Relaxed surfaces of PdS2Cl6 (P-1)

Miller indices refer to the conventional cell with roughly a = 4.4 Å, b = 6.9 Å, c = 8.2 Å, alpha = 104.2°, beta = 98.1°, gamma = 94.5°. A slab's termination, or an adsorbate's site, needn't be the most stable one. Unless it was free, the lattice is the bulk crystal's, which may come from another functional.

A (001) slab (12 Cl, 2 Pd and 4 S atoms), relaxed in r2SCAN+rVV10:
18
Lattice="4.2003 0 0 -0.3491 6.8405 0 0 0 29.0676" pbc="T T F"
Cl 2.181 4.443 7.141
Cl 2.684 1.884 8.898
S 1.655 3.646 8.928
Cl -0.117 6.122 9.41
Pd 2.66 4.774 10.642
Cl 1.224 3.423 11.873
Cl 2.948 0.841 12.316
S 3.644 5.932 12.351
Cl 3.098 5.166 14.143
Cl 0.969 2.332 14.925
S 0.422 1.567 16.717
Cl 1.118 6.657 16.751
Cl 2.842 4.076 17.195
Pd 1.406 2.725 18.425
Cl -0.017 1.377 19.657
S 2.411 3.852 20.14
Cl 1.382 5.615 20.169
Cl 1.885 3.055 21.927

A (010) slab (18 Cl, 3 Pd and 6 S atoms), relaxed in r2SCAN+rVV10:
27
Lattice="4.2003 0 0 1.2121 8.0518 0 0 0 33.9929" pbc="T T F"
Cl 3.775 2.592 7.1
S 2.814 3.077 8.843
Cl 3.378 5.004 9.072
Cl 2.4 0.183 9.435
Pd 3.844 1.735 10.374
Cl 1.077 3.294 11.329
Cl 1.311 6.513 11.674
S 0.644 0.39 11.935
Cl 3.804 0.877 13.623
Cl 3.545 4.369 13.747
S 2.511 4.852 15.437
Cl 3.054 6.781 15.708
Cl 2.072 1.949 16.031
Pd 3.502 3.502 16.996
Cl 4.932 5.054 17.962
Cl 3.95 0.223 18.284
S 4.493 2.151 18.556
Cl 3.459 2.634 20.246
Cl 3.2 6.126 20.37
S 2.16 6.613 22.058
Cl 1.493 0.49 22.319
Cl 1.727 3.709 22.664
Pd 3.161 5.268 23.619
Cl 4.605 6.82 24.558
Cl 3.626 1.999 24.921
S 4.191 3.926 25.15
Cl 3.229 4.411 26.893

A (011) slab (18 Cl, 3 Pd and 6 S atoms), relaxed in r2SCAN+rVV10:
27
Lattice="4.2003 0 0 0.863 11.8245 0 0 0 29.6435" pbc="T T F"
Cl 3.343 9.19 7.141
Cl 2.043 0.45 7.467
S 2.377 10.534 8.359
Cl 4.029 0.278 10.239
Pd 3.461 10.282 10.347
Cl 2.025 8.462 10.419
Cl 2.326 2.581 11.601
Cl 1.851 5.67 11.943
S 4.483 10.051 12.381
S 1.309 3.907 12.77
Cl 3.938 8.313 13.257
Cl 3.444 11.413 13.49
Pd 2.29 3.624 14.822
Cl 3.724 5.448 14.785
Cl 0.856 1.8 14.858
Cl 1.999 7.659 16.153
Cl 1.505 10.759 16.386
S 3.271 3.34 16.873
S 0.96 9.021 17.263
Cl 2.729 1.578 17.701
Cl 2.254 4.667 18.042
Cl 3.418 10.61 19.225
Pd 1.982 8.79 19.296
Cl 0.551 6.97 19.405
S 3.066 8.538 21.285
Cl 2.537 6.797 22.177
Cl 2.1 9.883 22.502

A (100) slab (18 Cl, 3 Pd and 6 S atoms), relaxed in r2SCAN+rVV10:
27
Lattice="6.8494 0 0 -1.9964 7.894 0 0 0 25.1857" pbc="T T F"
S 3.54 5.732 7.118
Cl 5.407 0.792 7.168
Cl 4.316 3.876 7.345
Cl 1.73 5.567 8.033
Pd 4.628 7.208 8.453
Cl 2.68 0.978 8.741
Cl 0.15 2.69 9.533
S 0.916 0.835 9.749
Cl -0.94 5.73 9.707
Cl 5.171 0.079 11.312
S 3.311 4.988 11.281
Cl 4.042 3.123 11.552
Cl 1.51 4.869 12.227
Pd 4.425 6.496 12.593
Cl 2.487 0.229 12.959
Cl -0.045 1.975 13.634
S 0.685 0.11 13.905
Cl -1.174 5.018 13.874
S 3.081 4.263 15.437
Cl 2.941 7.262 15.479
Cl 3.847 2.408 15.653
Cl 1.317 4.12 16.445
Pd 4.222 5.783 16.733
Cl 0.27 7.425 17.153
Cl 6.53 1.221 17.841
Cl 5.439 4.306 18.017
S -1.539 7.26 18.068

A (1-10) slab (24 Cl, 4 Pd and 8 S atoms), relaxed in r2SCAN+rVV10:
36
Lattice="8.1425 0 0 2.3046 7.5042 0 0 0 28.1876" pbc="T T F"
Cl 3.185 4.783 7.029
Cl 1.74 1.512 7.98
S 6.997 2.056 8.338
Cl 5.002 1.698 8.363
Pd 8.154 0.12 8.607
S 3.496 5.665 8.837
Cl 5.488 6.001 8.784
Cl 8.717 6.197 9.171
Cl 7.3 2.967 10.128
Cl 2.559 2.678 10.754
Cl 3.422 6.955 11.634
Cl 6.646 7.13 12.033
S 8.635 7.488 11.953
Pd 9.821 5.549 12.242
S 2.868 3.619 12.537
Cl 4.855 3.985 12.477
Cl 8.075 4.145 12.851
Cl 6.645 0.928 13.736
Cl 1.927 0.685 14.451
Cl 2.801 4.972 15.337
Cl 6.021 5.132 15.711
S 8.008 5.499 15.65
Pd 9.198 3.569 15.945
S 2.241 1.629 16.235
Cl 4.23 1.987 16.154
Cl 7.454 2.163 16.554
Cl 8.317 6.439 17.433
Cl 3.576 6.151 18.06
Cl 2.159 2.921 19.016
Cl 5.388 3.117 19.404
S 7.38 3.453 19.351
Pd 8.56 1.494 19.581
S 3.878 7.062 19.849
Cl 5.874 7.42 19.825
Cl 6.831 0.101 20.207
Cl 7.691 4.335 21.159

A (101) slab (24 Cl, 4 Pd and 8 S atoms), relaxed in r2SCAN+rVV10:
36
Lattice="6.8494 0 0 -1.7823 9.5367 0 0 0 29.3638" pbc="T T F"
Cl 4.212 2.112 7.23
S 3.478 3.922 7.785
Cl 1.667 3.412 8.563
Cl 3.374 6.58 9.017
Pd 4.598 4.707 9.591
Cl 5.923 2.867 10.067
Cl 0.65 6.137 10.547
Cl 2.402 9.25 10.487
S 3.385 1.473 11.08
S 5.75 5.542 11.4
Cl 1.569 0.892 11.801
Cl 4.952 7.294 12.007
Cl 3.178 4.143 12.449
Pd 4.437 2.256 12.951
Cl 5.685 0.372 13.479
Cl 0.504 3.538 13.97
Cl 2.007 6.788 14.019
S 1.3 8.6 14.575
S 5.553 3.043 14.789
Cl 4.846 4.856 15.345
Cl -0.5 8.105 15.394
Cl 2.951 1.735 15.885
Pd 2.416 9.388 16.413
Cl 3.676 7.501 16.915
Cl 1.901 4.35 17.357
Cl 0.218 1.215 17.563
S 1.104 6.102 17.964
S 5.251 0.633 18.284
Cl -0.646 5.506 18.816
Cl 4.452 2.394 18.876
Cl 0.93 8.777 19.297
Pd 2.256 6.937 19.773
Cl 3.479 5.064 20.347
Cl 5.186 8.231 20.801
S 3.375 7.722 21.579
Cl 2.642 9.532 22.133

A (01-2) slab (24 Cl, 4 Pd and 8 S atoms), relaxed in r2SCAN+rVV10:
36
Lattice="4.2003 0 0 1.9102 13.9861 0 0 0 31.0791" pbc="T T F"
Cl 2.387 11.674 7.126
Cl 2.732 0.33 8.046
S 2.906 12.039 9.046
Cl 4.13 3.309 9.467
Pd 6.093 13.942 9.807
Cl 1.87 10.572 10.022
S 3.15 1.855 10.53
Cl 2.037 6.03 10.974
Cl 3.331 13.571 11.596
Cl 4.329 8.699 11.895
Cl 3.721 2.306 12.42
S 2.565 6.398 12.893
Cl 1.598 11.64 13.427
Pd 1.559 8.297 13.671
Cl 1.518 4.945 13.872
S 4.76 10.204 14.437
Cl 1.667 0.347 14.729
Cl 2.989 7.881 15.455
Cl 3.985 3.042 15.624
Cl 5.306 10.575 16.35
S 2.213 0.718 16.643
Cl 1.255 5.977 17.207
Pd 1.214 2.625 17.408
Cl 3.085 13.268 17.652
S 4.409 4.524 18.186
Cl 3.252 8.616 18.659
Cl 2.645 2.223 19.184
Cl 5.553 11.338 19.483
Cl 0.736 4.892 20.105
S 3.824 9.067 20.549
Cl 0.903 0.351 21.057
Pd 2.791 10.967 21.273
Cl 2.844 7.614 21.612
S 1.777 12.87 22.033
Cl 4.242 10.593 23.033
Cl 2.296 13.234 23.953

A (02-1) slab (24 Cl, 4 Pd and 8 S atoms), relaxed in r2SCAN+rVV10:
36
Lattice="4.2003 0 0 2.7732 15.8028 0 0 0 29.5472" pbc="T T F"
Cl 5.307 9.53 7.118
Cl 3.941 6.365 8.22
S 4.349 9.227 8.901
Cl 1.679 3.857 9.469
Pd 5.39 7.368 9.716
Cl 4.919 10.874 9.929
Cl 3.795 0.924 10.464
S 2.212 5.493 10.534
Cl 2.63 8.363 11.247
Cl 5.17 13.609 11.59
S 2.811 0.665 12.243
Cl 1.177 5.176 12.27
Cl 2.87 11.11 12.905
Pd 6.616 14.621 13.095
Cl 3.373 2.332 13.243
Cl 5.106 8.277 13.859
S 3.417 12.75 13.951
Cl 3.851 15.656 14.603
Cl 3.636 5.106 14.945
S 4.07 8.012 15.596
Cl 2.381 12.485 15.688
Cl 1.342 2.627 16.304
Pd 5.072 6.141 16.452
Cl 4.618 9.652 16.642
S 1.903 4.294 17.304
Cl 6.31 15.586 17.277
Cl 2.318 7.153 17.957
Cl 4.858 12.399 18.3
S 5.275 15.269 19.014
Cl 0.919 4.035 19.083
Cl 2.569 9.888 19.618
Pd 6.298 13.394 19.831
Cl 3.035 1.102 20.078
S 3.138 11.535 20.646
Cl 3.547 14.397 21.327
Cl 2.181 11.232 22.43

A (1-20) slab (30 Cl, 5 Pd and 10 S atoms), relaxed in r2SCAN+rVV10:
45
Lattice="8.1425 0 0 2.9298 10.1506 0 0 0 29.9221" pbc="T T F"
Cl 3.848 8.595 7.137
S 4.138 8.684 9.16
Cl 6.126 9.017 9.254
Cl 3.13 5.204 9.464
Cl 9.346 9.038 9.635
Pd 8.165 0.411 9.737
Cl 1.753 1.93 9.748
Cl 5.026 1.969 10.156
S 7.022 2.286 10.326
S 3.462 5.224 11.473
Cl 5.461 5.56 11.541
Cl 8.729 5.55 12.08
Pd 2.311 7.097 12.114
Cl 4.062 8.624 12.168
Cl 7.292 2.312 12.339
Cl 7.284 8.578 12.635
S 9.266 8.969 12.676
Cl 2.652 1.674 12.765
Cl 3.429 5.332 14.603
Cl 9.6 9.142 14.685
S 2.884 1.917 14.781
Cl 4.867 2.271 14.934
Pd 1.679 3.848 14.961
Cl 6.634 5.425 14.988
S 8.617 5.779 15.142
Cl 4.831 8.705 15.237
Cl 8.072 2.365 15.319
Cl 8.85 6.023 17.157
S 5.165 8.878 17.246
Cl 7.147 9.269 17.287
Cl 4.209 5.385 17.583
Pd 1.047 0.6 17.808
Cl 2.772 2.146 17.842
Cl 10.369 9.223 17.754
Cl 6.04 2.136 18.382
S 8.039 2.473 18.449
S 4.479 5.411 19.596
Cl 6.475 5.727 19.766
Cl 9.748 5.766 20.174
Pd 3.336 7.285 20.185
Cl 5.085 8.809 20.287
Cl 8.372 2.492 20.458
Cl 8.305 8.83 20.668
S 10.293 9.163 20.762
Cl 10.583 9.252 22.785

A (01-1) slab (18 Cl, 3 Pd and 6 S atoms), relaxed in r2SCAN+rVV10:
27
Lattice="4.2003 0 0 1.5612 9.134 0 0 0 29.5261" pbc="T T F"
Cl 5.329 8.367 7.129
Cl 3.953 5.068 7.188
Cl 1.673 2.279 7.57
S 4.362 7.543 8.738
Pd 1.201 5.524 8.931
S 2.213 3.482 9.104
Cl 4.941 8.792 10.224
Cl 1.159 2.638 10.64
Cl 2.636 5.978 10.707
Cl 3.62 1.634 12.978
Cl 0.906 4.975 13.241
Cl 2.883 7.967 13.179
S 4.069 4.035 14.724
Pd 0.863 1.975 14.763
S 3.419 9.049 14.802
Cl 4.604 5.117 16.347
Cl 2.381 8.108 16.285
Cl 2.306 2.316 16.548
Cl 4.852 7.106 18.819
Cl 0.567 1.312 18.886
Cl 2.547 4.292 19.302
S 3.713 0.468 20.422
Pd 2.086 7.56 20.595
S 3.125 5.541 20.789
Cl 4.254 1.671 21.956
Cl 3.534 8.016 22.338
Cl 2.159 4.717 22.397

A (10-1) slab (18 Cl, 3 Pd and 6 S atoms), relaxed in r2SCAN+rVV10:
27
Lattice="6.8494 0 0 -2.2104 8.2991 0 0 0 25.818" pbc="T T F"
Cl 5.384 2.063 7.133
Cl 0.142 4.914 8.179
Cl 2.679 3.051 8.336
S 3.258 7.841 8.579
Pd -0.233 1.46 8.975
S 0.925 3.424 9.295
Cl 1.463 8.22 9.464
Cl 3.982 6.336 9.735
Cl 1.056 0.809 10.799
Cl 5.168 3.545 11.06
Cl -0.057 6.355 12.121
Cl 2.482 4.51 12.409
S 5.314 0.947 12.531
Pd -0.428 2.911 12.909
S 0.679 4.874 13.287
Cl 3.511 1.311 13.409
Cl 3.84 7.766 13.697
Cl 0.826 2.277 14.758
Cl 4.937 5.013 15.019
Cl -0.2 7.785 16.083
Cl 2.319 5.901 16.354
S 5.068 2.397 16.523
Pd -0.623 4.361 16.843
S 0.525 6.279 17.239
Cl 3.314 2.77 17.482
Cl 5.851 0.908 17.639
Cl 0.609 3.759 18.685

A (11-1) slab (24 Cl, 4 Pd and 8 S atoms), relaxed in r2SCAN+rVV10:
36
Lattice="8.2151 0 0 -3.3708 7.8993 0 0 0 28.8475" pbc="T T F"
Cl 3.547 2.07 7.155
Cl -2.085 7.303 7.83
S -0.066 7.281 8.048
Cl 0.21 5.62 9.192
Pd 3.711 1.23 9.279
Cl 3.803 4.777 9.266
Cl 6.214 3.138 10.439
S 4.184 3.163 10.418
Cl 1.092 2.694 10.559
Cl 3.969 0.323 11.408
Cl 3.712 7.782 11.401
S -2.466 7.764 11.528
Pd 1.3 1.797 12.691
Cl 1.351 5.349 12.686
Cl -2.152 6.141 12.694
S 1.694 3.729 13.849
Cl -1.381 3.272 14.026
Cl 3.726 3.725 13.955
Cl 1.53 0.902 14.822
Cl 4.638 0.449 14.893
S 6.67 0.446 14.998
Pd 7.063 2.378 16.157
Cl -1.07 5.933 16.153
Cl 3.642 6.724 16.162
S -0.757 4.31 17.32
Cl 4.395 3.852 17.44
Cl 1.281 4.292 17.447
Cl 7.271 1.481 18.289
Cl 2.15 1.037 18.408
S 4.18 1.012 18.43
Pd 4.652 2.945 19.569
Cl 1.19 7.296 19.582
Cl 4.783 6.454 19.655
S 5.059 4.793 20.799
Cl -1.138 4.771 21.017
Cl 4.817 2.104 21.693
